Relaxed structures: F-43m AlSb(111)A on R-3m Bi2Te2Se(0001)

4 cells of AlSb(111)A on 4 of Bi2Te2Se(0001), with [01-1] along [1-210]; the film is strained by −1.2% and −1.2% in the plane and +0.7% along its normal. The learned potential PET-MAD placed the film on the substrate, for up to three pairs of terminations. DFT then relaxed up to 6 Å on each side of the interface, with the rest of the substrate held and the rest of the film rigid, and the same atoms of each slab alone.

The interface (28 Al, 24 Bi, 28 Sb, 12 Se and 24 Te atoms), relaxed in r2SCAN+rVV10:
116
Lattice="8.6126 0 0 -4.3063 7.4588 0 0 0 67.2" pbc="T T F"
Te 0.008 0.005 6.809
Te 4.315 0.005 6.809
Te -2.145 3.734 6.809
Te 2.162 3.734 6.809
Bi 2.159 1.248 8.564
Bi 6.466 1.248 8.564
Bi 0.006 4.977 8.564
Bi 4.313 4.977 8.564
Se 0.005 2.49 10.415
Se 4.311 2.49 10.415
Se -2.148 6.219 10.415
Se 2.158 6.219 10.415
Bi 0 0 12.252
Bi 4.306 0 12.252
Bi -2.153 3.729 12.252
Bi 2.153 3.729 12.252
Te 2.153 1.243 14.011
Te 6.46 1.243 14.011
Te 0 4.973 14.011
Te 4.306 4.973 14.011
Te 0 2.486 17.115
Te 4.306 2.486 17.115
Te -2.153 6.216 17.115
Te 2.153 6.216 17.115
Bi 0 0 18.874
Bi 4.306 0 18.874
Bi -2.153 3.729 18.874
Bi 2.153 3.729 18.874
Se 2.153 1.243 20.72
Se 6.46 1.243 20.72
Se 0 4.973 20.72
Se 4.306 4.973 20.72
Bi 0 2.486 22.567
Bi 4.306 2.486 22.567
Bi -2.153 6.216 22.567
Bi 2.153 6.216 22.567
Te 0 0 24.326
Te 4.306 0 24.326
Te -2.153 3.729 24.326
Te 2.153 3.729 24.326
Te 2.153 1.243 27.43
Te 6.46 1.243 27.43
Te 0 4.973 27.43
Te 4.306 4.973 27.43
Bi 0 2.486 29.189
Bi 4.306 2.486 29.189
Bi -2.153 6.216 29.189
Bi 2.153 6.216 29.189
Se 0.002 7.456 31.017
Se 2.152 3.734 31.058
Se 6.454 3.731 31.066
Se 4.3 7.455 31.058
Bi 2.097 1.273 32.858
Bi 6.516 1.277 32.869
Bi -0.004 4.903 32.869
Bi 4.309 4.968 32.854
Te 4.299 2.482 34.606
Te -2.156 6.22 34.606
Te 2.144 6.218 34.602
Te 0.005 2.481 34.714
Al 4.315 2.668 37.476
Al -2.312 6.107 37.476
Al 2.249 6.154 37.452
Sb -0.017 0.314 37.788
Sb -1.827 3.535 37.777
Sb 1.868 3.578 37.788
Sb 4.272 0.013 37.888
Al 6.454 3.726 40.442
Al 8.593 0.001 40.458
Al 2.136 3.735 40.458
Al 4.287 0.004 40.575
Sb 2.118 1.256 41.429
Sb 6.458 1.252 41.429
Sb -0.015 4.958 41.429
Sb 4.301 4.968 41.4
Al 2.128 1.25 44.086
Al 6.434 1.25 44.086
Al -0.025 4.98 44.086
Al 4.281 4.98 44.086
Sb -0.025 2.493 45.002
Sb 4.281 2.493 45.002
Sb -2.178 6.223 45.002
Sb 2.128 6.223 45.002
Al -0.025 2.494 47.67
Al 4.281 2.494 47.67
Al -2.178 6.223 47.67
Al 2.128 6.223 47.67
Sb 4.281 0.007 48.587
Sb 8.588 0.007 48.587
Sb 2.128 3.737 48.587
Sb 6.434 3.737 48.587
Al 4.281 0.007 51.255
Al 8.588 0.007 51.255
Al 2.128 3.737 51.255
Al 6.434 3.737 51.255
Sb 2.128 1.25 52.171
Sb 6.434 1.25 52.171
Sb -0.025 4.98 52.171
Sb 4.281 4.98 52.171
Al 2.128 1.25 54.839
Al 6.434 1.25 54.839
Al -0.025 4.98 54.839
Al 4.281 4.98 54.839
Sb 4.284 2.486 55.701
Sb -2.17 6.228 55.698
Sb 2.122 6.229 55.693
Sb -0.024 2.492 55.884
Al 4.287 2.31 58.349
Al -2.025 6.312 58.346
Al 1.967 6.319 58.338
Al -0.036 2.503 58.65
Sb 2.21 3.789 59.242
Sb 4.28 7.376 59.247
Sb 6.347 3.791 59.267
Sb 4.282 0.006 59.627
Al 4.27 4.99 60.377

The strained slab of F-43m AlSb(111)A alone (28 Al and 28 Sb atoms), relaxed in r2SCAN+rVV10:
56
Lattice="8.6126 0 0 -4.3063 7.4588 0 0 0 35.84" pbc="T T F"
Sb -0.019 0.318 6.609
Sb -1.823 3.519 6.599
Sb 1.852 3.56 6.611
Al 2.299 6.113 6.649
Al 4.312 2.681 6.652
Al -2.336 6.083 6.651
Sb -0.024 7.453 6.701
Al 2.14 3.719 9.298
Al 6.463 3.712 9.288
Al 4.297 7.454 9.297
Al -0.011 7.451 9.418
Sb 2.125 1.244 10.281
Sb 6.465 1.241 10.282
Sb -0.008 4.947 10.282
Sb 4.303 4.961 10.255
Al 2.138 1.233 12.937
Al 6.445 1.233 12.937
Al -0.015 4.962 12.937
Al 4.291 4.962 12.937
Sb -0.015 2.476 13.854
Sb 4.291 2.476 13.854
Sb -2.168 6.205 13.854
Sb 2.138 6.205 13.854
Al -0.015 2.476 16.522
Al 4.291 2.476 16.522
Al -2.168 6.205 16.522
Al 2.138 6.205 16.522
Sb 2.138 3.719 17.438
Sb 6.444 3.719 17.438
Sb -0.015 7.449 17.438
Sb 4.291 7.449 17.438
Al 2.138 3.719 20.106
Al 6.445 3.719 20.106
Al -0.015 7.449 20.106
Al 4.291 7.449 20.106
Sb 2.138 1.233 21.022
Sb 6.444 1.233 21.022
Sb -0.015 4.962 21.022
Sb 4.291 4.962 21.022
Al 2.138 1.233 23.691
Al 6.445 1.233 23.691
Al -0.015 4.962 23.691
Al 4.291 4.962 23.691
Sb -2.16 6.211 24.55
Sb 2.132 6.212 24.544
Sb 4.294 2.468 24.552
Sb -0.014 2.474 24.735
Al 4.297 2.292 27.2
Al -2.015 6.295 27.198
Al 1.977 6.302 27.189
Al -0.026 2.485 27.501
Sb 2.22 3.772 28.093
Sb 6.357 3.773 28.118
Sb 4.29 7.358 28.098
Sb -0.015 7.447 28.478
Al 4.28 4.972 29.228

The interface (28 Al, 24 Bi, 28 Sb, 12 Se and 24 Te atoms), relaxed in r2SCAN+rVV10:
116
Lattice="8.6126 0 0 -4.3063 7.4588 0 0 0 67.2" pbc="T T F"
Te 0.008 0.005 6.747
Te 4.315 0.005 6.747
Te -2.145 3.734 6.747
Te 2.162 3.734 6.747
Bi 2.159 1.248 8.502
Bi 6.466 1.248 8.502
Bi 0.006 4.977 8.502
Bi 4.313 4.977 8.502
Se 0.005 2.49 10.353
Se 4.311 2.49 10.353
Se -2.148 6.219 10.353
Se 2.158 6.219 10.353
Bi 0 0 12.189
Bi 4.306 0 12.189
Bi -2.153 3.729 12.189
Bi 2.153 3.729 12.189
Te 2.153 1.243 13.948
Te 6.46 1.243 13.948
Te 0 4.973 13.948
Te 4.306 4.973 13.948
Te 0 2.486 17.052
Te 4.306 2.486 17.052
Te -2.153 6.216 17.052
Te 2.153 6.216 17.052
Bi 0 0 18.811
Bi 4.306 0 18.811
Bi -2.153 3.729 18.811
Bi 2.153 3.729 18.811
Se 2.153 1.243 20.658
Se 6.46 1.243 20.658
Se 0 4.973 20.658
Se 4.306 4.973 20.658
Bi 0 2.486 22.504
Bi 4.306 2.486 22.504
Bi -2.153 6.216 22.504
Bi 2.153 6.216 22.504
Te 0 0 24.263
Te 4.306 0 24.263
Te -2.153 3.729 24.263
Te 2.153 3.729 24.263
Te 2.153 1.243 27.367
Te 6.46 1.243 27.367
Te 0 4.973 27.367
Te 4.306 4.973 27.367
Bi 0 2.486 29.126
Bi 4.306 2.486 29.126
Bi -2.153 6.216 29.126
Bi 2.153 6.216 29.126
Se 2.103 3.733 30.89
Se 4.319 7.339 30.913
Se -2.045 3.838 31.006
Se 0.065 7.404 31.016
Bi -0.132 5.159 32.544
Bi 1.851 1.374 32.811
Bi 3.978 5.04 33.027
Bi 7.452 1.703 33.366
Te -2.272 6.2 34.364
Te 3.324 2.914 35.072
Sb 3.406 6.961 35.231
Te 0.663 7.058 35.328
Te -0.554 3.318 35.707
Al 2.086 3.321 37.454
Al 4.303 7.029 37.846
Al 6.587 3.329 37.859
Al 0.106 7.023 37.88
Sb 2.198 0.868 38.552
Sb 4.31 4.495 38.587
Sb 6.512 0.861 38.801
Sb 0.126 4.574 38.825
Al 2.264 0.851 41.287
Al 4.42 4.567 41.299
Al 6.573 0.845 41.428
Al 0.127 4.575 41.444
Sb 0.116 2.088 42.279
Sb 4.422 2.088 42.279
Sb -2.037 5.818 42.279
Sb 2.269 5.818 42.279
Al 0.116 2.089 44.947
Al 4.423 2.089 44.947
Al -2.037 5.818 44.947
Al 2.269 5.818 44.947
Sb 2.269 3.332 45.864
Sb 6.576 3.332 45.864
Sb 0.116 7.061 45.864
Sb 4.422 7.061 45.864
Al 2.269 3.332 48.532
Al 6.576 3.332 48.532
Al 0.116 7.061 48.532
Al 4.423 7.061 48.532
Sb 2.269 0.845 49.448
Sb 6.575 0.845 49.448
Sb 0.116 4.575 49.448
Sb 4.422 4.575 49.448
Al 2.269 0.845 52.116
Al 6.576 0.845 52.116
Al 0.116 4.575 52.116
Al 4.423 4.575 52.116
Sb 0.116 2.088 53.032
Sb 4.422 2.088 53.032
Sb -2.037 5.818 53.032
Sb 2.269 5.818 53.032
Al 0.119 2.103 55.709
Al 4.408 2.1 55.71
Al -2.043 5.827 55.696
Al 2.264 5.811 55.709
Sb 2.265 3.336 56.608
Sb 6.571 3.332 56.625
Sb 0.121 7.071 56.624
Sb 4.408 7.075 56.625
Al -2.038 3.979 59.22
Al -3.641 6.747 59.219
Al -0.444 6.74 59.217
Al 2.263 3.334 59.286
Sb 2.267 0.915 60.479
Sb 0.172 4.542 60.486
Sb 4.361 4.544 60.479

The strained slab of F-43m AlSb(111)A alone (28 Al and 28 Sb atoms), relaxed in r2SCAN+rVV10:
56
Lattice="8.6126 0 0 -4.3063 7.4588 0 0 0 38.4" pbc="T T F"
Sb 6.635 0.823 6.777
Al 6.641 2.868 8.715
Al 0.561 7.254 8.715
Al 4.092 7.264 8.716
Al 2.328 3.31 9.378
Sb 2.331 0.7 9.514
Sb 0.064 4.617 9.514
Sb 4.589 4.612 9.514
Sb 6.632 0.825 10.367
Al 2.314 0.801 12.307
Al 0.133 4.577 12.31
Al 4.494 4.576 12.307
Al 6.619 0.832 12.862
Sb 0.159 2.076 13.352
Sb 4.465 2.076 13.352
Sb -1.994 5.805 13.352
Sb 2.312 5.805 13.352
Al 0.159 2.076 16.02
Al 4.465 2.076 16.02
Al -1.994 5.805 16.02
Al 2.312 5.805 16.02
Sb 2.312 3.319 16.936
Sb 6.618 3.319 16.936
Sb 0.159 7.048 16.936
Sb 4.465 7.048 16.936
Al 2.312 3.319 19.604
Al 6.619 3.319 19.604
Al 0.159 7.048 19.604
Al 4.465 7.048 19.604
Sb 2.312 0.833 20.521
Sb 6.618 0.833 20.521
Sb 0.159 4.562 20.521
Sb 4.465 4.562 20.521
Al 2.312 0.833 23.189
Al 6.619 0.833 23.189
Al 0.159 4.562 23.189
Al 4.465 4.562 23.189
Sb 0.159 2.076 24.105
Sb 4.465 2.076 24.105
Sb -1.994 5.805 24.105
Sb 2.312 5.805 24.105
Al 0.162 2.09 26.782
Al 4.451 2.087 26.783
Al -2 5.814 26.768
Al 2.307 5.798 26.782
Sb 2.307 3.324 27.681
Sb 6.614 3.319 27.698
Sb 0.164 7.058 27.697
Sb 4.451 7.062 27.698
Al -1.995 3.966 30.293
Al -3.599 6.734 30.292
Al -0.401 6.727 30.29
Al 2.305 3.321 30.358
Sb 2.31 0.902 31.552
Sb 0.215 4.529 31.559
Sb 4.403 4.531 31.551
